Relaxed structures from a DFT study of Ge on N's site in Si3N4 (P63/m)

They can include metastable forms and reference structures, such as a clean host or a free molecule. Learned potentials proposed many of the starting structures, and made any amorphous part.

A periodic cell (GeN95Si72, charge +1), relaxed in HSE06:
168
Lattice="0 -13.173 0 11.4082 -6.5865 0 -3.8027 6.5865 11.6245" pbc="T T T"
Si 5.426 -14.68 0.733
Si 2.49 -14.275 0.741
N 5.229 -12.962 0.73
N 8.836 -11.291 0.742
N 1.372 -11.221 0.73
Si -0.215 -10.532 0.733
Si 7.315 -10.466 0.741
N -0.003 -8.815 0.731
N 4.808 -8.751 0.73
N 7.579 -8.764 0.731
Si 1.603 -8.193 0.741
Si 6.198 -7.721 0.733
N 1.558 -6.462 0.742
N 3.832 -2.182 0.731
N 1.015 -2.007 0.742
N 8.617 -15.42 0.765
Si 10.003 -14.405 0.755
Si 9.142 -8.047 0.755
N 8.956 -6.339 0.765
N 5.243 -4.587 0.765
Si 3.671 -3.894 0.755
N 0 -4.391 1.986
Si 9.798 -11.675 2.14
Si 1.409 -5.438 2.14
Si 0.202 -2.647 2.14
N 10.393 -17.595 2.194
Si 7.806 -15.862 2.219
N 6.238 -15.135 2.194
N 2.451 -13.355 2.201
N 10.008 -13.399 2.171
Si 5.172 -12.021 2.189
Si 2.215 -11.642 2.189
N 3.803 -10.978 2.175
N 6.537 -10.96 2.201
Si 4.022 -9.271 2.189
N 2.42 -8.619 2.201
N 10.012 -8.554 2.171
N 6.185 -6.79 2.194
Si 8.98 -5.416 2.219
Si 6.031 -5.069 2.219
N 2.797 -4.394 2.171
N 7.606 -4.391 2.269
Si 5.395 -14.692 3.642
Si 10.027 -14.334 3.638
N 5.218 -12.971 3.637
N 1.369 -11.207 3.637
N 8.987 -11.204 3.602
Si -0.21 -10.5 3.642
Si 7.392 -10.495 3.63
N -0.002 -8.784 3.639
N 4.821 -8.755 3.637
N 7.605 -8.78 3.639
Si 1.59 -8.111 3.63
Si 9.192 -8.103 3.638
Si 6.223 -7.742 3.642
N 1.407 -6.375 3.602
Si 3.598 -3.909 3.638
N 1.014 -2.181 3.602
N 3.805 -2.197 3.639
Si 2.426 -1.154 3.63
N 8.624 -15.356 3.663
N 9.009 -6.378 3.663
N 5.184 -4.613 3.663
N 0 -4.391 5.034
Si 5.185 -12.018 5.082
Si 2.211 -11.654 5.082
N 3.803 -10.978 5.077
N 6.59 -11.001 5.082
Si 4.013 -9.261 5.082
N 2.429 -8.552 5.082
N -1.414 -6.793 5.08
N 6.202 -6.79 5.098
Si 1.383 -5.433 5.063
Si 8.99 -5.432 5.116
Si -1.593 -5.068 5.063
Si 6.012 -5.07 5.116
N 2.788 -4.415 5.08
Si 0.21 -2.672 5.063
Si 7.814 -2.671 5.116
N -1.373 -1.965 5.08
N 6.229 -1.977 5.098
N 2.389 -0.207 5.082
N -1.024 2.18 5.098
N 7.606 -4.391 5.201
N 5.213 -12.971 6.533
N 1.371 -11.202 6.533
N 8.979 -11.206 6.515
Si -0.205 -10.49 6.539
Si 7.396 -10.504 6.53
N 0.004 -8.78 6.537
N 4.824 -8.76 6.533
N 7.606 -8.787 6.536
Si 1.596 -8.102 6.53
Si 9.198 -8.127 6.537
Si 6.229 -7.751 6.539
Si -1.364 -7.73 6.537
N 1.412 -6.381 6.515
Si 3.574 -3.903 6.537
N 1.017 -2.173 6.515
N 3.799 -2.194 6.536
Si 5.384 -1.519 6.539
Si 2.416 -1.154 6.53
N 8.621 -15.346 6.574
N 9.019 -6.38 6.574
N 5.177 -4.621 6.574
N 3.803 -10.978 7.945
Si 5.176 -12.006 7.971
N 6.593 -11.013 7.982
Si 4.006 -9.274 7.971
N 2.438 -8.544 7.982
N 6.225 -6.816 8.013
N -1.315 -6.747 7.953
Si 1.357 -5.439 7.967
Si 5.936 -5.115 8.041
Si -1.586 -5.042 7.967
N 0 -4.391 7.977
N 2.698 -4.352 7.953
Si 0.229 -2.692 7.967
Si 7.813 -2.583 8.041
N -1.383 -2.074 7.953
N 6.196 -1.983 8.013
N 2.377 -0.204 7.982
Si -2.341 1.111 8.041
Si 2.226 1.52 7.971
N -1.013 2.212 8.013
N 7.606 -4.391 8.356
Si 7.39 -10.538 9.442
N 0.03 -8.76 9.445
N 4.817 -8.828 9.425
N 7.61 -8.82 9.445
Si 1.628 -8.091 9.443
Si 6.209 -7.824 9.438
Si -1.288 -7.652 9.421
N 1.425 -6.372 9.435
N 4.936 -4.765 9.399
N -2.428 -4.636 9.435
Si 3.468 -3.877 9.421
N 1.002 -2.166 9.435
N 3.768 -2.181 9.445
Si -2.179 -1.645 9.421
Si 5.331 -1.465 9.438
Si 2.39 -1.131 9.443
N -2.144 0.07 9.399
N 5.157 0.242 9.425
N 1.434 1.999 9.425
Si -0.131 2.702 9.438
N -2.792 4.695 9.399
Ge 7.606 -4.391 10.488
Si 5.169 -12.017 10.907
N 3.803 -10.978 10.908
N 6.592 -11.033 10.901
Si 4.019 -9.275 10.907
N 2.456 -8.534 10.901
N 6.028 -6.951 10.91
N -1.329 -6.757 10.903
Si 1.361 -5.437 10.898
Si 5.637 -5.292 10.878
Si -1.586 -5.047 10.898
N 0 -4.391 10.892
N 2.713 -4.359 10.903
Si 0.226 -2.689 10.898
Si 7.81 -2.236 10.878
N -1.385 -2.058 10.903
N 6.178 -1.745 10.91
N 2.36 -0.193 10.901
Si -2.038 0.941 10.878
Si 2.22 1.532 10.907
N -0.797 2.109 10.91

A periodic cell (GeN95Si72, charge +2, net moment 1 μB), relaxed in HSE06:
168
Lattice="0 -13.173 0 11.4082 -6.5865 0 -3.8027 6.5865 11.6245" pbc="T T T"
N 8.661 -15.371 0.723
Si 5.874 -14.427 0.722
Si 10.043 -14.314 0.727
Si 2.044 -14.058 0.746
N 5.326 -12.841 0.719
N 8.961 -11.22 0.724
N 1.38 -11.119 0.723
Si -0.229 -10.48 0.728
Si 7.395 -10.488 0.719
N -0.008 -8.778 0.733
N 7.611 -8.788 0.717
N 4.818 -8.725 0.726
Si 1.582 -8.127 0.727
Si 9.193 -8.121 0.721
Si 6.246 -7.748 0.72
N 1.345 -6.412 0.723
N 9.052 -6.397 0.727
N 5.251 -4.85 0.716
Si 3.629 -4.394 0.742
N 0.87 -2.123 0.722
Ge 3.781 -2.216 1.202
N 10.4 -17.584 2.191
Si 7.932 -15.901 2.201
N 6.406 -15.041 2.211
N 9.986 -13.38 2.187
N 2.151 -13.231 2.237
Si 5.187 -11.931 2.203
Si 9.787 -11.661 2.182
Si 2.175 -11.51 2.211
N 6.594 -10.957 2.192
N 3.797 -10.935 2.179
Si 4.018 -9.213 2.183
N 9.995 -8.578 2.194
N 2.422 -8.544 2.189
N 6.256 -6.836 2.202
Si 1.29 -5.517 2.201
Si 9.025 -5.462 2.185
Si 6.085 -5.135 2.195
N 2.792 -4.662 2.216
N -0.022 -4.407 2.177
N 7.642 -4.414 2.18
Si 0.147 -2.699 2.194
N 3.791 -2.191 3.272
Si 5.453 -14.639 3.607
N 5.182 -12.945 3.617
N 8.975 -11.213 3.64
N -0.01 -8.776 3.647
N 4.818 -8.748 3.643
N 9.034 -6.386 3.644
N 5.213 -4.606 3.612
Si 3.599 -4.011 3.597
N 1.013 -2.207 3.621
Si 2.323 -1.097 3.604
N 8.677 -15.38 3.658
Si 10.043 -14.312 3.653
N 1.379 -11.094 3.677
Si -0.234 -10.475 3.661
Si 7.404 -10.492 3.652
N 7.611 -8.79 3.669
Si 1.581 -8.13 3.656
Si 9.189 -8.11 3.653
Si 6.238 -7.76 3.657
N 1.331 -6.42 3.666
Si 5.179 -12.004 5.097
Si 2.209 -11.624 5.095
N 3.803 -10.971 5.089
N 6.586 -11.002 5.09
Si 4.012 -9.252 5.094
N 2.426 -8.555 5.105
N -1.413 -6.789 5.106
N 6.2 -6.79 5.091
Si 1.364 -5.442 5.088
Si 8.993 -5.434 5.096
Si -1.596 -5.068 5.094
Si 6.027 -5.071 5.091
N -0.002 -4.393 5.087
N 2.788 -4.412 5.055
N 7.609 -4.392 5.084
Si 0.203 -2.684 5.095
Si 7.829 -2.683 5.089
N -1.371 -1.972 5.094
N 6.221 -1.97 5.053
N 2.388 -0.2 5.062
N -1.023 2.181 5.11
N 3.801 -2.195 6.427
N 8.618 -15.341 6.54
N 5.207 -12.97 6.531
N 8.979 -11.205 6.542
Si 7.396 -10.497 6.543
N 4.817 -8.756 6.543
N 7.605 -8.781 6.546
Si 9.197 -8.105 6.545
Si 6.225 -7.741 6.545
N 1.414 -6.379 6.542
N 9.021 -6.378 6.545
N 5.181 -4.609 6.528
Si 3.596 -3.916 6.516
N 1.024 -2.18 6.532
Si 5.394 -1.516 6.52
Si 2.416 -1.154 6.518
N 1.372 -11.205 6.55
Si -0.212 -10.497 6.562
N -0.002 -8.779 6.589
Si 1.592 -8.104 6.556
Si -1.384 -7.737 6.557
Si 5.187 -12.019 7.988
N 3.804 -10.98 7.991
N 6.585 -11 7.988
Si 4.016 -9.265 7.99
N 2.419 -8.557 8.018
N -1.406 -6.794 8.018
N 6.192 -6.787 7.988
Si 1.381 -5.423 7.981
Si -1.591 -5.058 7.992
Si 6.017 -5.066 7.984
N 0.002 -4.388 7.99
N 2.786 -4.408 7.968
N 7.607 -4.388 7.988
Si 0.209 -2.672 7.987
Si 7.813 -2.677 7.985
N -1.37 -1.966 7.99
N 6.227 -1.976 7.967
N 2.405 -0.21 7.969
Si -2.423 1.155 7.995
Si 2.218 1.515 7.988
N -1.013 2.184 8.025
Si 7.384 -10.483 9.434
N 4.862 -8.789 9.426
Si 6.237 -7.733 9.436
N -2.423 -4.552 9.423
N 5.177 -4.623 9.434
Si 3.606 -3.908 9.413
N 1.019 -2.167 9.434
N 3.811 -2.205 9.372
Si -2.215 -1.53 9.436
Si 5.387 -1.523 9.415
Si 2.436 -1.177 9.409
N -2.439 0.187 9.429
N 5.228 0.199 9.434
N 7.603 -8.777 9.45
Si 1.596 -8.085 9.464
Si -1.407 -7.732 9.475
N 1.396 -6.364 9.452
N 1.401 1.968 9.458
Si -0.195 2.65 9.48
N -2.79 4.397 9.452
N -0.002 -8.78 9.633
Si 5.218 -12.045 10.893
N 3.835 -11.002 10.896
N 6.595 -11 10.896
Si 4.101 -9.31 10.875
N 2.549 -8.493 10.876
N 6.183 -6.793 10.896
N -1.538 -6.7 10.877
Si 1.388 -5.352 10.856
Si 5.992 -5.073 10.892
Si -1.606 -4.965 10.879
N 0.001 -4.352 10.9
N 2.793 -4.368 10.871
N 7.589 -4.4 10.901
Si 7.76 -2.692 10.87
Si 0.216 -2.632 10.894
N -1.375 -1.956 10.897
N 6.191 -1.992 10.873
N 2.458 -0.254 10.862
Si -2.482 1.104 10.885
Si 2.276 1.449 10.863
N -1.004 2.025 10.892

A periodic cell (GeN95Si72, charge +3), relaxed in HSE06:
168
Lattice="0 -13.173 0 11.4082 -6.5865 0 -3.8027 6.5865 11.6245" pbc="T T T"
N 1.046 -2.109 0.645
N 8.628 -15.346 0.734
Si 5.441 -14.68 0.74
Si 10.027 -14.325 0.732
N 5.175 -12.974 0.73
N 1.351 -11.219 0.72
N 9.011 -11.158 0.713
Si -0.237 -10.483 0.73
Si 7.391 -10.517 0.727
N -0.003 -8.782 0.725
N 4.808 -8.757 0.727
N 7.573 -8.797 0.709
Si 1.605 -8.171 0.741
Si 9.129 -8.103 0.658
Si 6.198 -7.738 0.726
N 1.484 -6.434 0.748
N 9.018 -6.371 0.699
N 5.132 -4.65 0.713
N 3.836 -2.192 0.719
Si 2.546 -14.269 0.77
Si 3.608 -3.891 0.78
N 10.038 -8.533 2.096
N 0.023 -4.385 2.123
N 10.38 -17.585 2.176
Si 7.821 -15.851 2.192
N 6.236 -15.145 2.195
N 2.394 -13.359 2.191
N 10.009 -13.367 2.175
Si 5.181 -12.023 2.192
Si 2.209 -11.625 2.194
Si 9.826 -11.645 2.174
N 3.804 -10.98 2.175
N 6.595 -11.02 2.173
Si 4.021 -9.267 2.191
N 2.423 -8.6 2.193
N 6.196 -6.795 2.175
Si 1.392 -5.446 2.192
Si 8.979 -5.427 2.182
Si 6.002 -5.078 2.186
N 2.767 -4.381 2.184
N 7.591 -4.396 2.162
Si 0.193 -2.671 2.157
N 8.624 -15.351 3.644
Si 10.024 -14.324 3.632
N 5.206 -12.972 3.639
N 1.365 -11.202 3.638
N 8.996 -11.187 3.619
Si -0.219 -10.493 3.633
Si 7.399 -10.502 3.627
N -0.005 -8.779 3.631
N 4.827 -8.767 3.637
N 7.611 -8.786 3.603
Si 1.591 -8.119 3.641
Si 9.197 -8.106 3.597
Si 6.228 -7.745 3.633
N 1.421 -6.386 3.633
N 9.015 -6.384 3.618
N 5.171 -4.616 3.632
N 1.009 -2.166 3.595
N 3.8 -2.191 3.632
Si 2.42 -1.152 3.647
Si 5.398 -14.692 3.655
Si 3.593 -3.905 3.655
Si 5.183 -12.02 5.09
Si 2.208 -11.651 5.091
N 3.801 -10.981 5.095
N 6.589 -11.003 5.077
Si 4.016 -9.264 5.091
N 2.427 -8.564 5.091
N -1.417 -6.788 5.082
N 6.199 -6.792 5.083
Si 1.384 -5.434 5.089
Si 8.986 -5.436 5.077
Si -1.59 -5.061 5.077
Si 6.016 -5.068 5.088
N 0.005 -4.392 5.066
N 2.786 -4.409 5.096
N 7.608 -4.393 5.094
Si 0.211 -2.676 5.065
Si 7.815 -2.676 5.1
N -1.373 -1.971 5.05
N 6.23 -1.972 5.114
N 2.39 -0.206 5.091
N -1.028 2.181 5.082
N 1.362 -11.205 6.545
N 8.977 -11.197 6.53
Si -0.215 -10.49 6.521
Si 7.388 -10.496 6.527
N 4.825 -8.765 6.544
N 7.603 -8.782 6.529
Si 1.594 -8.106 6.537
Si 9.197 -8.121 6.51
Si -1.386 -7.737 6.524
Si 6.225 -7.739 6.535
N 1.404 -6.384 6.54
N 9.027 -6.388 6.531
N 5.193 -4.605 6.547
Si 3.599 -3.915 6.548
N 1.024 -2.181 6.521
Si 2.425 -1.159 6.54
N 8.611 -15.338 6.572
N 5.211 -12.97 6.55
N -0.006 -8.776 6.551
N 3.809 -2.198 6.565
Si 5.395 -1.517 6.57
Si 5.177 -12.013 7.986
N 3.788 -10.983 8.017
N 6.58 -11 7.987
Si 4.019 -9.265 7.992
N 2.433 -8.559 7.994
N -1.41 -6.771 7.98
N 6.209 -6.782 7.995
Si 1.379 -5.435 7.986
Si 6.023 -5.061 7.994
Si -1.594 -5.037 7.974
N 0.003 -4.393 7.994
N 2.793 -4.432 8
N 7.627 -4.386 8.041
Si 0.218 -2.68 7.97
Si 7.798 -2.672 8.01
N -1.378 -2.012 7.961
N 2.392 -0.209 7.996
Si -2.412 1.139 7.973
Si 2.199 1.51 7.989
N -1.039 2.206 7.99
N 6.235 -1.948 8.071
Si 7.369 -10.483 9.434
N 4.826 -8.76 9.448
N 7.603 -8.782 9.438
Si 1.638 -8.093 9.445
Si -1.258 -7.682 9.401
Si 6.225 -7.739 9.438
N 1.372 -6.386 9.448
N -2.45 -4.631 9.448
Si 3.589 -3.931 9.447
N 1.005 -2.171 9.435
Si -2.198 -1.585 9.416
Si 2.395 -1.152 9.444
N -2.319 0.151 9.417
Si -0.195 2.696 9.393
N 0.032 -8.778 9.459
N 5.208 -4.573 9.455
N 3.77 -2.21 9.461
Si 5.327 -1.516 9.51
N 5.216 0.215 9.469
N 1.328 1.936 9.462
N -2.757 4.477 9.523
Si 5.134 -11.974 10.896
N 3.766 -10.955 10.9
N 6.558 -10.976 10.894
Si 4.023 -9.244 10.903
N 2.443 -8.538 10.905
N -1.436 -6.763 10.897
N 6.219 -6.788 10.897
Si 1.391 -5.438 10.901
Si 6.008 -5.071 10.896
Si -1.569 -4.975 10.896
N 7.656 -4.49 10.895
N 0.023 -4.385 10.897
N 2.8 -4.447 10.899
Si 0.222 -2.669 10.894
N -1.388 -2.026 10.891
Ge 7.684 -0.551 10.897
N 2.393 -0.205 10.897
Si -2.454 0.956 10.895
Si 2.196 1.511 10.899
N -1.219 2.366 10.898
Si -2.736 3.41 10.896

A periodic cell (GeN95Si72, charge -3), relaxed in HSE06:
168
Lattice="0 -13.173 0 11.4082 -6.5865 0 -3.8027 6.5865 11.6245" pbc="T T T"
N 8.825 -15.422 0.732
Si 5.689 -15.305 0.727
Si 10.104 -14.329 0.73
Ge 6.344 -13.187 0.732
N 1.406 -11.219 0.727
N 8.982 -11.151 0.728
Si -0.182 -10.486 0.735
Si 7.33 -10.543 0.73
N 0.09 -8.778 0.727
N 4.821 -8.762 0.727
N 7.613 -8.796 0.734
Si 1.659 -8.105 0.713
Si 9.194 -8.136 0.742
Si 6.239 -7.76 0.731
N 1.42 -6.383 0.709
N 9.068 -6.414 0.742
N 5.156 -4.694 0.728
Si 3.569 -3.984 0.717
N 3.868 -2.317 0.721
N 1.067 -2.184 0.725
Si 2.55 -1.218 0.722
Si 7.676 -15.891 1.992
N 10.429 -17.61 2.175
N 2.449 -13.405 2.168
N 10.039 -13.36 2.178
Si 2.243 -11.675 2.177
Si 9.799 -11.645 2.173
N 3.816 -10.991 2.225
Si 4.053 -9.283 2.196
N 10.048 -8.564 2.193
N 2.472 -8.547 2.173
N 6.2 -6.818 2.19
Si 1.359 -5.44 2.162
Si 9.013 -5.442 2.176
Si 6.029 -5.085 2.193
N 7.627 -4.467 2.183
N -0.007 -4.385 2.167
N 2.767 -4.442 2.183
Si 0.227 -2.671 2.167
Si 5.253 -12.017 2.285
N 6.513 -10.763 2.283
N 6.099 -15.459 2.511
N 8.59 -15.359 3.579
Si 9.976 -14.357 3.603
N 1.383 -11.215 3.627
N 8.962 -11.195 3.635
Si -0.205 -10.501 3.623
N -0.005 -8.784 3.611
Si 1.587 -8.111 3.596
Si 9.228 -8.086 3.646
N 1.395 -6.386 3.607
N 9.063 -6.374 3.64
N 5.133 -4.711 3.648
Si 3.593 -3.924 3.623
N 1.003 -2.161 3.629
Si 2.418 -1.156 3.637
Si 7.396 -10.428 3.681
N 4.827 -8.746 3.665
N 7.642 -8.728 3.706
Si 6.233 -7.734 3.654
N 3.754 -2.21 3.708
Si 5.349 -14.696 3.758
N 5.207 -12.961 3.774
N 2.424 -8.553 5.04
Si 1.371 -5.424 5.043
Si 7.794 -2.657 5.032
Si 2.214 -11.642 5.089
N 3.8 -10.959 5.133
N 6.587 -10.961 5.135
Si 4.014 -9.245 5.111
N -1.433 -6.797 5.067
N 6.207 -6.796 5.117
Si 8.979 -5.415 5.075
Si -1.605 -5.074 5.076
Si 6.006 -5.076 5.091
N -0.012 -4.388 5.06
N 2.77 -4.406 5.074
N 7.591 -4.388 5.079
Si 0.212 -2.675 5.08
N -1.363 -1.965 5.102
N 2.38 -0.194 5.086
N -1.017 2.177 5.078
Si 5.188 -11.995 5.168
N 6.219 -1.957 5.198
N 8.621 -15.366 6.523
N 1.363 -11.2 6.535
N 8.981 -11.196 6.54
Si -0.22 -10.488 6.529
N -0.012 -8.772 6.495
Si 1.58 -8.093 6.471
Si 9.195 -8.098 6.541
Si -1.401 -7.745 6.517
N 1.393 -6.367 6.476
N 9.009 -6.375 6.526
N 5.167 -4.626 6.543
Si 3.593 -3.896 6.514
N 1.023 -2.169 6.527
N 3.807 -2.181 6.549
Si 2.428 -1.147 6.534
N 5.207 -12.942 6.618
Si 7.398 -10.485 6.576
N 4.813 -8.755 6.571
N 7.61 -8.773 6.575
Si 6.216 -7.745 6.569
Si 5.397 -1.495 6.607
N 2.406 -8.547 7.881
Si 1.388 -5.413 7.922
N 3.787 -10.962 8.026
N 6.593 -10.985 8.024
N -1.433 -6.79 7.973
N 6.188 -6.799 8.019
Si -1.586 -5.065 7.988
Si 5.999 -5.078 8.002
N -0.001 -4.376 7.952
N 2.781 -4.374 7.955
N 7.593 -4.398 7.989
Si 0.214 -2.664 7.981
Si 7.818 -2.682 7.98
N -1.373 -1.962 7.988
N 6.247 -1.966 8.03
N 2.4 -0.199 7.977
Si -2.433 1.152 7.979
Si 2.202 1.523 7.992
N -1.034 2.169 7.972
Si 5.175 -11.986 8.051
Si 3.988 -9.232 8.057
Si 1.541 -8.114 9.322
N 1.401 -6.378 9.315
N -0.053 -8.801 9.351
Si -1.391 -7.748 9.427
N 5.159 -4.611 9.445
Si 3.595 -3.84 9.406
N 1.026 -2.157 9.419
N 3.84 -2.138 9.395
Si -2.212 -1.524 9.446
Si 2.433 -1.142 9.437
N -2.403 0.199 9.426
N 1.326 1.878 9.431
Si -0.217 2.658 9.431
N -2.797 4.414 9.441
Si 7.407 -10.499 9.474
N 4.785 -8.763 9.51
N 7.606 -8.783 9.467
Si 6.178 -7.77 9.482
N -2.414 -4.63 9.451
Si 5.428 -1.496 9.472
N 5.26 0.217 9.477
N 2.294 -8.875 10.568
Si 1.452 -5.431 10.802
N 2.71 -4.177 10.803
Si 5.21 -12.026 10.935
N 3.824 -11.051 10.911
N 6.627 -11.021 10.92
N -1.357 -6.822 10.898
N 6.24 -6.774 10.907
Si -1.559 -5.091 10.902
Si 5.997 -5.059 10.906
N 0.014 -4.405 10.859
N 7.599 -4.388 10.893
Si 0.25 -2.698 10.884
Si 7.835 -2.674 10.906
N -1.331 -1.96 10.876
N 6.248 -1.978 10.918
N 2.396 -0.228 10.899
Si -2.444 1.144 10.878
Si 2.225 1.506 10.887
N -1.037 2.143 10.874
Si 3.871 -9.301 11.096

A periodic cell (GeN95Si72, charge -1), relaxed in HSE06:
168
Lattice="0 -13.173 0 11.4082 -6.5865 0 -3.8027 6.5865 11.6245" pbc="T T T"
N 8.61 -15.404 0.729
Si 5.385 -15.02 0.726
Si 9.989 -14.338 0.73
Ge 6.363 -13.087 0.729
N 1.389 -11.204 0.728
N 8.956 -11.147 0.729
Si -0.196 -10.495 0.734
Si 7.337 -10.456 0.728
N -0.014 -8.778 0.731
N 4.804 -8.734 0.726
N 7.612 -8.743 0.728
Si 1.584 -8.113 0.723
Si 9.205 -8.124 0.732
Si 6.221 -7.731 0.727
N 1.381 -6.391 0.718
N 9.083 -6.403 0.735
N 5.17 -4.645 0.725
Si 3.552 -4.005 0.72
N 3.736 -2.302 0.721
N 1.005 -2.183 0.727
Si 2.426 -1.182 0.725
N 10.408 -17.586 2.183
Si 7.822 -15.925 2.2
N 2.414 -13.39 2.169
N 9.968 -13.375 2.177
Si 2.229 -11.658 2.18
Si 9.777 -11.641 2.176
N 3.802 -10.97 2.218
Si 4.023 -9.257 2.186
N 2.424 -8.557 2.175
N 10.035 -8.567 2.194
N 6.196 -6.793 2.185
Si 1.346 -5.453 2.174
Si 9.029 -5.461 2.18
Si 6.022 -5.068 2.189
N 2.767 -4.465 2.185
N 7.64 -4.46 2.177
N -0.023 -4.4 2.177
Si 0.206 -2.686 2.181
N 6.167 -15.464 2.274
Si 5.245 -11.963 2.275
N 6.524 -10.735 2.267
N 8.624 -15.361 3.634
Si 5.397 -14.717 3.638
Si 10.017 -14.329 3.629
N 1.378 -11.211 3.632
N 8.961 -11.189 3.643
Si -0.203 -10.5 3.636
N -0.006 -8.782 3.63
N 4.81 -8.727 3.647
Si 1.588 -8.115 3.626
Si 6.225 -7.724 3.645
N 1.383 -6.394 3.624
N 9.067 -6.374 3.643
N 5.158 -4.665 3.642
Si 3.59 -3.928 3.62
N 1.021 -2.181 3.628
N 3.795 -2.209 3.629
Si 2.429 -1.161 3.627
N 5.243 -12.976 3.721
Si 7.399 -10.418 3.679
N 7.633 -8.717 3.704
Si 9.223 -8.091 3.65
Si 5.203 -12.014 5.135
Si 2.22 -11.651 5.084
N 3.812 -10.975 5.107
N 6.587 -10.961 5.122
Si 4.016 -9.257 5.09
N 2.423 -8.566 5.076
N -1.423 -6.791 5.083
N 6.201 -6.786 5.106
Si 1.376 -5.433 5.063
Si 8.993 -5.425 5.086
Si -1.601 -5.063 5.085
Si 6.01 -5.069 5.091
N -0.004 -4.392 5.076
N 2.776 -4.41 5.07
N 7.605 -4.395 5.082
Si 0.221 -2.678 5.086
Si 7.812 -2.678 5.089
N -1.358 -1.969 5.1
N 6.232 -1.979 5.106
N 2.393 -0.204 5.077
N -1.016 2.183 5.088
N 8.632 -15.357 6.539
N 1.374 -11.2 6.532
N 8.984 -11.199 6.547
Si -0.21 -10.494 6.539
N -0.001 -8.778 6.534
N 4.82 -8.755 6.545
Si 1.592 -8.106 6.526
Si 9.202 -8.104 6.543
Si -1.382 -7.74 6.537
N 1.416 -6.381 6.501
N 9.018 -6.38 6.534
N 5.174 -4.613 6.539
Si 3.593 -3.9 6.514
N 1.028 -2.174 6.534
N 3.812 -2.186 6.515
Si 5.404 -1.513 6.548
Si 2.43 -1.151 6.529
N 5.229 -12.961 6.583
Si 7.401 -10.486 6.565
N 7.611 -8.772 6.568
Si 6.225 -7.738 6.551
Si 1.399 -5.43 7.947
Si 5.193 -12.007 8.019
N 3.803 -10.977 8.008
N 6.591 -10.983 8.011
Si 4.006 -9.26 7.992
N 2.422 -8.57 7.968
N -1.414 -6.794 7.992
N 6.185 -6.789 8.005
Si -1.581 -5.066 7.995
Si 6.002 -5.063 7.997
N 0.01 -4.39 7.975
N 2.782 -4.376 7.959
N 7.6 -4.395 7.989
Si 0.218 -2.671 7.988
Si 7.824 -2.681 7.992
N -1.373 -1.973 7.993
N 6.249 -1.971 7.992
N 2.399 -0.198 7.973
Si -2.429 1.151 7.986
Si 2.208 1.519 7.984
N -1.026 2.171 7.985
N -0.01 -8.798 9.435
N 4.819 -8.77 9.448
Si 1.592 -8.133 9.438
Si -1.376 -7.749 9.445
N 1.438 -6.391 9.361
N -2.422 -4.624 9.448
N 5.157 -4.602 9.44
Si 3.595 -3.83 9.401
N 1.009 -2.141 9.431
N 3.831 -2.13 9.377
Si -2.213 -1.527 9.444
Si 5.421 -1.504 9.439
Si 2.423 -1.136 9.434
N -2.418 0.194 9.431
N 1.353 1.921 9.431
Si -0.215 2.656 9.441
N -2.781 4.402 9.449
Si 7.405 -10.497 9.459
N 7.602 -8.78 9.46
Si 6.215 -7.741 9.457
N 5.264 0.213 9.457
N 2.362 -8.878 10.802
Si 1.443 -5.377 10.807
N 2.721 -4.149 10.813
Si 5.226 -12.046 10.917
N 3.837 -11.046 10.909
N 6.605 -10.998 10.91
Si 4.019 -9.337 10.881
N -1.389 -6.804 10.904
N 6.166 -6.788 10.908
Si -1.573 -5.072 10.9
Si 5.974 -5.055 10.905
N 0 -4.384 10.863
N 7.582 -4.401 10.894
Si 0.221 -2.671 10.891
Si 7.811 -2.687 10.897
N -1.377 -1.969 10.896
N 6.233 -1.98 10.895
N 2.393 -0.206 10.893
Si -2.457 1.134 10.885
Si 2.219 1.519 10.886
N -1.036 2.121 10.878
